Relaxed surfaces of SrCu4Si (Cmmm)

Miller indices refer to the conventional cell with roughly a = 5.4 Å, b = 8.8 Å, c = 4.1 Å. A slab's termination, or an adsorbate's site, needn't be the most stable one. Unless it was free, the lattice is the bulk crystal's, which may come from another functional.

A (010) slab with H added as an adsorbate (Cu16HSi4Sr4), relaxed in r2SCAN with the first 12 atoms held:
25
Lattice="4.0225 5.3734 0 -4.0225 5.3734 0 0 0 22.7725" pbc="T T F"
Sr 0 2.687 6.323
Sr 0 8.06 6.323
Si -2.011 5.373 6.66
Si 2.011 5.373 6.66
Cu 0 0 7.825
Cu 0 5.373 7.825
Cu -2.011 4.03 8.629
Cu 2.011 4.03 8.629
Cu -2.011 6.717 8.629
Cu 2.011 6.717 8.629
Cu 0 2.687 9.465
Cu 0 8.06 9.465
Si 2.003 8.049 10.733
Si -2.007 8.052 10.724
Sr -0.009 5.393 10.754
Sr -0.003 10.734 10.797
Cu -0.016 2.716 12.208
Cu -0.024 8.043 12.367
Cu -2.008 4.015 12.833
Cu 1.98 4.035 12.833
Cu 2.016 6.64 12.855
Cu -2.077 6.664 12.898
H 0.244 1.461 13.384
Cu -0.029 5.407 13.499
Cu -0.024 10.524 13.574

A (010) slab with H added as an adsorbate (Cu16HSi4Sr4), relaxed in r2SCAN with the first 12 atoms held:
25
Lattice="4.0225 5.3734 0 -4.0225 5.3734 0 0 0 22.7725" pbc="T T F"
Cu 0 0 6.682
Cu 0 5.373 6.682
Cu -2.011 4.066 7.367
Cu 2.011 4.066 7.367
Cu -2.011 6.681 7.367
Cu 2.011 6.681 7.367
Cu 0 2.687 7.936
Cu 0 8.06 7.936
Sr 0 0 9.465
Si -2.011 2.687 9.465
Si 2.011 2.687 9.465
Sr 0 5.373 9.465
Cu 0.003 2.736 10.796
Cu -0.003 8.109 10.796
Cu -2.011 4.002 11.548
Cu -2.011 6.728 11.548
Cu 2.011 3.994 11.615
Cu 2.011 6.783 11.59
Cu -0.017 5.316 12.441
Cu 0.017 10.689 12.441
Si 2.011 5.421 13.536
Si -2.011 5.387 13.6
Sr 0.019 2.663 13.92
Sr -0.019 8.036 13.92
H -2.011 6.584 14.709

A (010) slab with H added as an adsorbate (Cu16HSi4Sr4), relaxed in r2SCAN with the first 12 atoms held:
25
Lattice="4.0225 5.3734 0 -4.0225 5.3734 0 0 0 22.7725" pbc="T T F"
Sr 0 2.687 6.323
Sr 0 8.06 6.323
Si -2.011 5.373 6.66
Si 2.011 5.373 6.66
Cu 0 0 7.825
Cu 0 5.373 7.825
Cu -2.011 4.03 8.629
Cu 2.011 4.03 8.629
Cu -2.011 6.717 8.629
Cu 2.011 6.717 8.629
Cu 0 2.687 9.465
Cu 0 8.06 9.465
Si -2.008 2.687 10.732
Si 2.008 2.687 10.732
Sr 0 5.403 10.761
Sr 0 10.717 10.761
Cu 0 2.687 12.182
Cu 0 8.06 12.336
Cu -1.971 4.072 12.857
Cu 1.971 4.072 12.857
Cu -2.052 6.675 12.857
Cu 2.052 6.675 12.857
Cu 0 5.531 13.54
Cu 0 10.589 13.54
H 0 2.687 13.718

A (010) slab with NH2 added as an adsorbate (Cu16H2NSi4Sr4), relaxed in r2SCAN with the first 12 atoms held:
27
Lattice="4.0225 5.3734 0 -4.0225 5.3734 0 0 0 22.7725" pbc="T T F"
Cu 0 0 6.682
Cu 0 5.373 6.682
Cu -2.011 4.066 7.367
Cu 2.011 4.066 7.367
Cu -2.011 6.681 7.367
Cu 2.011 6.681 7.367
Cu 0 2.687 7.936
Cu 0 8.06 7.936
Sr 0 0 9.465
Si -2.011 2.687 9.465
Si 2.011 2.687 9.465
Sr 0 5.373 9.465
Cu -0.017 2.687 10.82
Cu 0.017 8.06 10.82
Cu 2.011 3.964 11.537
Cu -2.011 6.783 11.537
Cu -2.011 3.983 11.612
Cu 2.011 6.764 11.612
Cu 0 0 12.401
Cu 0 5.373 12.401
Si 2.011 5.254 13.462
Si -2.011 5.493 13.462
Sr -0.131 2.687 14.151
Sr 0.131 8.06 14.151
N -2.011 2.687 15.819
H -2.011 3.493 16.441
H 2.011 7.253 16.441

A (010) slab with NH2 added as an adsorbate (Cu16H2NSi4Sr4), relaxed in r2SCAN with the first 12 atoms held:
27
Lattice="4.0225 5.3734 0 -4.0225 5.3734 0 0 0 22.7725" pbc="T T F"
Cu 0 0 6.682
Cu 0 5.373 6.682
Cu -2.011 4.066 7.367
Cu 2.011 4.066 7.367
Cu -2.011 6.681 7.367
Cu 2.011 6.681 7.367
Cu 0 2.687 7.936
Cu 0 8.06 7.936
Sr 0 0 9.465
Si -2.011 2.687 9.465
Si 2.011 2.687 9.465
Sr 0 5.373 9.465
Cu -0.006 2.649 10.785
Cu 0.006 8.022 10.785
Cu -2.011 3.995 11.58
Cu 2.011 3.97 11.573
Cu 2.011 6.737 11.624
Cu -2.011 6.758 11.557
Cu -4.01 5.365 12.449
Cu -0.012 5.365 12.449
Si 2.011 5.284 13.562
Si -2.011 5.403 13.563
Sr -0.072 2.663 13.909
Sr 0.072 8.037 13.909
N -2.011 4.254 15.122
H -2.805 4.528 15.703
H -1.218 4.528 15.703
